Relaxed structures: R-3m PdCoO2(0001) on P-1 In4Sn3O12(001)

12 cells of PdCoO2(0001) on 2 of In4Sn3O12(001), with [2-1-10] along [110]; the film is strained by −2.6% and −4.9% in the plane and +1.8% along its normal. The learned potential PET-MAD placed the film on the substrate, for up to three pairs of terminations. DFT then relaxed up to 6 Å on each side of the interface, with the rest of the substrate held and the rest of the film rigid, and the same atoms of each slab alone.

The strained slab of R-3m PdCoO2(0001) alone (24 Co, 48 O and 24 Pd atoms), relaxed in r2SCAN+rVV10:
96
Lattice="5.1666 6.1835 0 -7.1886 6.1835 0 0 0 23.04" pbc="T T F"
Pd -0.54 1.687 6.496
Pd 1.183 3.748 6.496
Pd -1.476 4.263 6.496
Pd -4.134 4.779 6.496
Pd 2.905 5.809 6.496
Pd 0.247 6.324 6.496
Pd -2.412 6.84 6.496
Pd -5.07 7.355 6.496
Pd 1.969 8.386 6.496
Pd -0.689 8.901 6.496
Pd -3.348 9.416 6.496
Pd -1.625 11.477 6.496
O -0.537 1.69 8.585
O 1.185 3.751 8.585
O -1.473 4.266 8.585
O -4.131 4.782 8.585
O 2.907 5.812 8.585
O 0.249 6.327 8.585
O -2.409 6.843 8.585
O -5.067 7.358 8.585
O 1.971 8.389 8.585
O -0.687 8.904 8.585
O -3.345 9.419 8.585
O -1.623 11.48 8.585
Co -0.287 3.236 9.586
Co -2.945 3.751 9.586
Co 1.435 5.297 9.586
Co -1.223 5.812 9.586
Co -3.881 6.328 9.586
Co -6.54 6.843 9.586
Co 3.157 7.358 9.586
Co 0.499 7.874 9.586
Co -2.159 8.389 9.586
Co -4.817 8.904 9.586
Co -0.437 10.45 9.586
Co -3.095 10.965 9.586
O 0.899 2.206 10.598
O -1.759 2.721 10.598
O 2.621 4.267 10.598
O -0.037 4.782 10.598
O -2.696 5.297 10.598
O -5.354 5.813 10.598
O 4.343 6.328 10.598
O 1.685 6.843 10.598
O -0.973 7.359 10.598
O -3.632 7.874 10.598
O 0.749 9.42 10.598
O -1.909 9.935 10.598
Pd 0.9 2.203 12.604
Pd -1.759 2.718 12.604
Pd 2.622 4.264 12.604
Pd -0.036 4.779 12.604
Pd -2.695 5.295 12.604
Pd -5.353 5.81 12.604
Pd 4.344 6.325 12.604
Pd 1.686 6.841 12.604
Pd -0.972 7.356 12.604
Pd -3.631 7.871 12.604
Pd 0.75 9.417 12.604
Pd -1.908 9.932 12.604
O 0.903 2.206 14.571
O -1.755 2.721 14.571
O 2.625 4.267 14.571
O -0.033 4.782 14.571
O -2.691 5.297 14.571
O -5.35 5.813 14.571
O 4.348 6.328 14.571
O 1.689 6.843 14.571
O -0.969 7.359 14.571
O -3.627 7.874 14.571
O 0.753 9.42 14.571
O -1.905 9.935 14.571
Co -0.571 1.691 15.608
Co 1.151 3.752 15.608
Co -1.507 4.267 15.608
Co -4.165 4.782 15.608
Co 2.873 5.813 15.608
Co 0.215 6.328 15.608
Co -2.443 6.844 15.608
Co -5.101 7.359 15.608
Co 1.937 8.39 15.608
Co -0.721 8.905 15.608
Co -3.379 9.42 15.608
Co -1.657 11.481 15.608
O -0.319 3.238 16.524
O -2.977 3.753 16.524
O 1.404 5.299 16.524
O -1.255 5.814 16.524
O -3.913 6.329 16.524
O -6.571 6.845 16.524
O 3.126 7.36 16.524
O 0.468 7.875 16.524
O -2.191 8.39 16.524
O -4.849 8.906 16.524
O -0.468 10.452 16.524
O -3.127 10.967 16.524

The interface (24 Co, 32 In, 144 O, 24 Pd and 24 Sn atoms), relaxed in r2SCAN+rVV10:
248
Lattice="5.1666 6.1835 0 -7.1886 6.1835 0 0 0 50.4" pbc="T T F"
O -6.968 6.441 7.66
O -0.79 6.442 7.66
O -4.301 7.819 7.792
O 1.877 7.819 7.792
Sn -2.446 7.242 8.195
Sn 3.732 7.242 8.195
O -1.175 3.173 8.392
O -2.186 9.357 8.392
In -3.239 3.551 8.699
In 2.939 3.552 8.699
O -3.585 5.561 9.001
O 2.593 5.561 9.001
In -5.605 6.718 9.235
In 0.573 6.718 9.235
O 1.408 2.676 9.793
O 0.397 8.859 9.793
O -0.877 1.22 10.163
O -1.887 7.404 10.163
Sn -0.455 3.22 10.324
Sn -1.466 9.403 10.324
O -0.201 5.202 10.561
O -1.212 11.386 10.561
O -2.459 3.621 10.882
O -3.47 9.805 10.882
In -2.764 5.779 11.142
In 3.414 5.779 11.142
O -4.552 6.997 11.331
O 1.626 6.997 11.331
O 0.324 3.021 12.213
Sn -4.796 8.829 12.201
Sn 1.382 8.829 12.201
O -0.687 9.204 12.213
In -5.782 5.579 12.642
In 0.395 5.579 12.642
O -3.869 4.69 12.855
O 2.308 4.69 12.855
O -1.661 6.209 12.859
O 4.517 6.209 12.859
O -2.318 2.848 13.756
O -5.538 7.512 13.752
O 0.64 7.512 13.752
O -3.329 9.031 13.756
In -0.429 1.951 13.933
In -1.44 8.135 13.933
Sn -2.413 4.865 14.415
Sn 3.765 4.865 14.415
O -0.325 4.611 14.469
O -1.336 10.794 14.469
O -2.722 6.713 15.222
O 3.455 6.713 15.222
In -4.565 7.953 15.541
In 1.612 7.953 15.541
O -3.75 3.975 15.73
O 2.428 3.975 15.73
O 0.267 2.336 15.976
O -0.744 8.519 15.976
Sn 0.493 4.346 16.355
Sn -0.518 10.529 16.355
O -5.316 6.324 16.795
O 0.862 6.324 16.795
O -1.417 4.826 16.864
O -2.428 11.009 16.864
In -0.678 0.782 17.129
In -1.689 6.966 17.129
O -3.55 8.162 17.441
O 2.628 8.162 17.441
In -2.761 3.92 18.211
In -3.773 10.104 18.211
O 1.243 4.09 18.275
O 0.232 10.274 18.275
Sn -4.705 6.848 18.721
Sn 1.473 6.848 18.721
O 0.477 1.328 18.823
O -0.534 7.511 18.823
O -2.873 6 18.869
O 3.305 6 18.869
O -1.232 3.953 19.821
O -2.243 10.136 19.821
O -4.581 8.625 19.866
O 1.596 8.625 19.866
Sn 0.6 3.104 19.968
Sn -0.411 9.287 19.968
O -5.347 5.862 20.414
O 0.83 5.862 20.414
In -1.343 6.032 20.478
In 4.834 6.032 20.478
O -0.555 1.79 21.248
O -1.566 7.974 21.248
In -2.416 2.986 21.56
In -3.427 9.17 21.56
O -2.688 5.126 21.825
O 3.49 5.126 21.825
O 1.211 3.628 21.894
O 0.2 9.812 21.894
Sn -4.597 5.607 22.335
Sn 1.58 5.607 22.335
O -4.371 7.616 22.713
O 1.806 7.616 22.713
O -6.532 5.978 22.959
O -0.355 5.978 22.959
In 0.461 1.999 23.148
In -0.55 8.183 23.148
O -1.382 3.239 23.468
O -2.393 9.423 23.468
O -3.78 5.342 24.22
O 2.398 5.342 24.22
Sn -1.692 5.087 24.274
Sn -2.703 11.271 24.274
In -3.676 8.001 24.756
In 2.502 8.001 24.756
O -0.776 0.921 24.933
O 1.433 2.44 24.937
O -1.787 7.104 24.933
O 0.422 8.623 24.937
O -2.455 3.753 25.806
O -0.25 5.255 25.842
O -3.452 9.918 25.805
O -1.246 11.433 25.845
In -4.515 4.376 26.025
In 1.662 4.368 25.99
Sn 0.724 1.099 26.52
O -4.38 6.976 26.546
O 1.726 7.016 26.548
Sn -0.338 7.282 26.475
O 0.451 2.959 27.301
O -0.646 9.088 27.337
In -1.413 4.188 27.529
In -2.458 10.404 27.55
O 4.486 6.408 27.753
O -1.661 6.394 27.868
O 2.412 4.78 27.996
O -3.876 4.709 28.085
Sn 2.606 6.752 28.43
Sn -3.614 6.684 28.512
O -2.283 2.573 28.67
O -3.369 8.737 28.813
O -5.535 7.202 28.854
O 0.739 7.16 29.026
In 1.545 3.264 29.204
In 0.376 9.318 29.247
O -0.453 4.341 29.412
O -1.503 10.631 29.448
In -0.747 6.262 30.197
In -6.6 6.357 30.421
Sn -1.52 2.918 30.527
O -2.89 6.128 30.453
O 3.652 6.989 30.542
Sn -2.772 9.468 30.622
O 2.643 4.429 30.692
O -1.06 8.3 30.748
O 0.571 2.401 30.87
O 1.451 9.261 31.031
Pd -0.119 5.543 32.638
Pd -2.841 6.004 32.575
Pd 2.468 4.748 32.682
Pd -5.478 6.368 32.732
Pd 4.051 6.905 32.729
Pd 1.561 7.628 32.748
Pd -3.756 8.467 32.739
Pd 0.762 2.7 32.824
Pd -4.375 3.85 32.784
Pd -1.081 8.094 32.78
Pd -2.022 10.609 32.763
Pd -1.713 3.461 32.891
O -2.824 5.942 34.741
O 0.774 2.837 34.832
O 2.472 4.898 34.767
O -0.175 5.412 34.839
O 4.209 6.957 34.782
O 1.547 7.471 34.791
O -1.11 8.008 34.796
O 0.596 10.097 34.813
O -1.898 3.368 34.91
O -5.478 6.464 34.87
O -3.78 8.509 34.872
O -2.048 10.58 34.877
Co -0.71 2.328 35.84
Co 1.012 4.396 35.82
Co -1.644 4.916 35.838
Co -4.295 5.434 35.821
Co 2.731 6.444 35.79
Co 0.075 6.962 35.809
Co -2.581 7.484 35.811
Co 1.788 9.03 35.834
Co -0.864 9.553 35.832
Co -3.524 10.061 35.837
Co -1.794 12.124 35.839
Co -5.234 7.996 35.862
O 0.471 1.3 36.849
O 2.193 3.372 36.847
O -0.459 3.878 36.844
O -3.121 4.387 36.84
O 3.905 5.433 36.832
O 1.264 5.944 36.822
O -1.388 6.467 36.83
O -4.035 6.967 36.844
O 2.974 7.986 36.828
O 0.318 8.509 36.831
O -2.334 9.026 36.839
O -0.602 11.099 36.843
Pd 0.478 1.304 38.837
Pd 2.2 3.365 38.837
Pd -0.458 3.88 38.837
Pd -3.116 4.396 38.837
Pd 3.922 5.426 38.837
Pd 1.264 5.942 38.837
Pd -1.394 6.457 38.837
Pd -4.053 6.972 38.837
Pd 2.986 8.003 38.837
Pd 0.328 8.518 38.837
Pd -2.33 9.033 38.837
Pd -0.608 11.095 38.837
O 0.481 1.307 40.804
O 2.203 3.368 40.804
O -0.455 3.883 40.804
O -3.113 4.398 40.804
O 3.926 5.429 40.804
O 1.267 5.944 40.804
O -1.391 6.46 40.804
O -4.049 6.975 40.804
O 2.99 8.005 40.804
O 0.331 8.521 40.804
O -2.327 9.036 40.804
O -0.605 11.097 40.804
Co 0.729 2.853 41.841
Co -1.929 3.368 41.841
Co 2.451 4.914 41.841
Co -0.207 5.429 41.841
Co -2.865 5.945 41.841
Co -5.523 6.46 41.841
Co 4.174 6.975 41.841
Co 1.515 7.491 41.841
Co -1.143 8.006 41.841
Co -3.801 8.521 41.841
Co 0.579 10.067 41.841
Co -2.079 10.582 41.841
O -0.74 2.339 42.757
O 0.982 4.4 42.757
O -1.676 4.915 42.757
O -4.335 5.43 42.757
O 2.704 6.461 42.757
O 0.046 6.976 42.757
O -2.612 7.492 42.757
O -5.271 8.007 42.757
O 1.768 9.037 42.757
O -0.89 9.553 42.757
O -3.549 10.068 42.757
O -1.826 12.129 42.757

The interface (24 Co, 32 In, 144 O, 24 Pd and 24 Sn atoms), relaxed in r2SCAN+rVV10:
248
Lattice="5.1666 6.1835 0 -7.1886 6.1835 0 0 0 50.4" pbc="T T F"
O -3.081 6.325 7.383
O 3.097 6.325 7.383
Sn -1.984 1.909 8.128
Sn -2.995 8.092 8.128
O -4.879 8.782 8.156
O 1.298 8.782 8.156
O -1.381 3.777 8.277
O -2.392 9.961 8.277
In -3.779 4.721 8.559
In 2.399 4.721 8.559
O -5.621 5.727 8.937
O 0.556 5.727 8.937
In -5.889 7.658 9.722
In 0.289 7.658 9.722
O -0.847 1.602 9.763
O -1.858 7.786 9.763
Sn -0.599 4.452 10.12
Sn -1.61 10.636 10.12
O -2.618 5.099 10.288
O 3.56 5.099 10.288
O 1.194 3.542 10.383
O 0.183 9.726 10.383
O -4.294 7.723 11.24
O 1.884 7.723 11.24
O -6.665 6.222 11.349
O -0.487 6.222 11.349
Sn -2.489 6.831 11.475
Sn 3.688 6.831 11.475
O -1.264 3.483 11.873
In -3.429 3.615 11.929
In 2.749 3.615 11.929
O -2.275 9.666 11.873
O -3.661 5.556 12.723
O 2.516 5.557 12.723
In -5.51 6.755 13.028
In 0.668 6.755 13.028
O 1.407 2.712 13.293
O 0.396 8.895 13.293
O -0.872 1.214 13.362
O -1.883 7.397 13.362
Sn -0.503 3.192 13.802
Sn -1.514 9.376 13.802
O -0.277 5.202 14.181
O -1.288 11.385 14.181
O -2.438 3.563 14.427
O -3.449 9.746 14.427
In -2.633 5.768 14.616
In 3.544 5.768 14.616
O -4.476 7.008 14.935
O 1.701 7.008 14.935
O 0.315 2.927 15.688
Sn -4.785 8.856 15.741
Sn 1.392 8.856 15.741
O -0.696 9.111 15.688
In -5.759 5.586 16.224
In 0.419 5.586 16.224
O -3.869 4.69 16.401
O 2.308 4.69 16.401
O -1.661 6.209 16.405
O 4.517 6.209 16.405
O -2.318 2.848 17.302
O -5.538 7.512 17.298
O 0.64 7.512 17.298
O -3.329 9.031 17.302
In -0.429 1.951 17.479
In -1.44 8.135 17.479
O -0.325 4.611 18.015
Sn -2.413 4.865 17.961
Sn 3.765 4.865 17.961
O -1.336 10.794 18.015
O -2.722 6.713 18.767
O 3.455 6.713 18.767
In -4.565 7.953 19.087
In 1.612 7.953 19.087
O -3.75 3.975 19.276
O 2.428 3.975 19.276
O 0.267 2.336 19.522
O -0.744 8.519 19.522
Sn 0.493 4.346 19.9
Sn -0.518 10.529 19.9
O -5.316 6.324 20.34
O 0.862 6.324 20.34
O -1.417 4.826 20.41
O -2.428 11.009 20.41
In -0.678 0.782 20.675
In -1.689 6.966 20.675
O -3.55 8.162 20.987
O 2.628 8.162 20.987
In -2.761 3.92 21.757
O 1.243 4.09 21.821
In -3.773 10.104 21.757
O 0.232 10.274 21.821
Sn -4.705 6.848 22.266
Sn 1.473 6.848 22.266
O 0.477 1.328 22.369
O -2.873 6 22.415
O 3.305 6 22.415
O -0.534 7.511 22.369
O -1.232 3.953 23.366
O -4.581 8.625 23.412
O 1.596 8.625 23.412
O -2.243 10.136 23.366
Sn 0.6 3.104 23.514
Sn -0.411 9.287 23.514
O -5.347 5.862 23.96
O 0.83 5.862 23.96
In -1.343 6.032 24.024
In 4.834 6.032 24.024
O -0.555 1.79 24.794
O -1.566 7.974 24.794
In -2.416 2.986 25.106
In -3.427 9.17 25.106
O 1.211 3.628 25.44
O -2.688 5.126 25.371
O 3.49 5.126 25.371
O 0.2 9.812 25.44
Sn -4.615 5.607 25.887
Sn 1.567 5.613 25.863
O -4.375 7.62 26.201
O 1.788 7.615 26.27
O -6.542 5.991 26.448
O -0.382 5.976 26.43
In 0.429 2.008 26.702
In -0.505 8.18 26.679
O -1.408 3.209 26.988
O -2.377 9.415 26.992
Sn -1.793 5.062 27.671
O 2.414 5.358 27.732
Sn -2.687 11.282 27.736
O -3.857 5.452 27.835
In -3.648 7.975 28.2
O -0.782 0.921 28.411
O -1.823 7.06 28.408
In 2.431 7.88 28.397
O 1.517 2.256 28.507
O 0.39 8.525 28.528
O -0.276 5.038 29.113
O -2.587 3.683 29.306
O -3.511 9.893 29.296
O -1.258 11.368 29.336
In 1.749 4.564 29.6
Sn -0.361 7.148 29.91
Sn 0.729 1.122 30.02
In -4.438 4.52 29.99
O 1.601 6.664 30.198
In -1.209 4.004 30.807
O -4.706 6.661 30.802
O 0.958 3.118 30.949
In -2.332 10.254 30.929
O -0.559 8.864 30.986
O -1.669 6.154 31.093
O -0.83 0.88 31.184
Pd -3.863 4.236 32.727
Pd 3.099 5.16 32.925
Pd -4.785 6.728 32.897
Pd 1.313 3.123 32.987
Pd 0.484 5.728 33.014
Pd -2.07 6.25 33.041
Pd 2.158 7.761 32.989
Pd -0.467 8.465 33.016
Pd -3.149 8.808 32.99
Pd -0.405 1.034 33.095
Pd -1.388 10.946 33.128
Pd -1.307 3.627 33.195
O 1.431 3.134 35.037
O -4.813 6.734 35.006
O -0.438 8.301 35.046
O -0.278 1.077 35.101
O -3.879 4.154 35.091
O 3.152 5.196 35.086
O 0.495 5.707 35.09
O -2.171 6.229 35.065
O 2.218 7.778 35.068
O -3.098 8.809 35.109
O -1.224 3.646 35.207
O -1.362 10.868 35.173
Co -0.028 2.619 36.121
Co -2.709 3.135 36.121
Co 1.687 4.677 36.074
Co -0.977 5.205 36.115
Co -3.635 5.705 36.066
Co -6.277 6.23 36.1
Co 3.407 6.74 36.085
Co 0.744 7.26 36.067
Co -1.913 7.778 36.079
Co -4.568 8.282 36.06
Co -0.176 9.834 36.106
Co -2.852 10.349 36.111
O 1.168 1.59 37.101
O -1.504 2.096 37.115
O 2.854 3.637 37.095
O 0.217 4.175 37.111
O -2.459 4.692 37.113
O -5.093 5.198 37.105
O 4.596 5.724 37.109
O 1.927 6.226 37.089
O -0.72 6.761 37.096
O -3.386 7.262 37.085
O 0.988 8.783 37.106
O -1.662 9.313 37.108
Pd 1.15 1.593 39.104
Pd -1.508 2.108 39.104
Pd 2.873 3.654 39.104
Pd 0.214 4.169 39.104
Pd -2.444 4.684 39.104
Pd -5.102 5.199 39.104
Pd 4.595 5.715 39.104
Pd 1.937 6.23 39.104
Pd -0.722 6.745 39.104
Pd -3.38 7.261 39.104
Pd 1.001 8.807 39.104
Pd -1.658 9.322 39.104
O 1.154 1.595 41.07
O -1.504 2.11 41.07
O 2.876 3.656 41.07
O 0.218 4.172 41.07
O -2.441 4.687 41.07
O -5.099 5.202 41.07
O 4.598 5.717 41.07
O 1.94 6.233 41.07
O -0.718 6.748 41.07
O -3.377 7.263 41.07
O 1.004 8.809 41.07
O -1.654 9.325 41.07
Co -0.32 1.08 42.107
Co 1.402 3.142 42.107
Co -1.257 3.657 42.107
Co -3.915 4.172 42.107
Co 3.124 5.203 42.107
Co 0.466 5.718 42.107
Co -2.192 6.233 42.107
Co -4.851 6.748 42.107
Co 2.188 7.779 42.107
Co -0.47 8.294 42.107
Co -3.129 8.81 42.107
Co -1.406 10.871 42.107
O -0.068 2.627 43.024
O -2.726 3.142 43.024
O 1.654 4.688 43.024
O -1.004 5.204 43.024
O -3.662 5.719 43.024
O -6.32 6.234 43.024
O 3.377 6.75 43.024
O 0.718 7.265 43.024
O -1.94 7.78 43.024
O -4.598 8.295 43.024
O -0.218 9.841 43.024
O -2.876 10.357 43.024
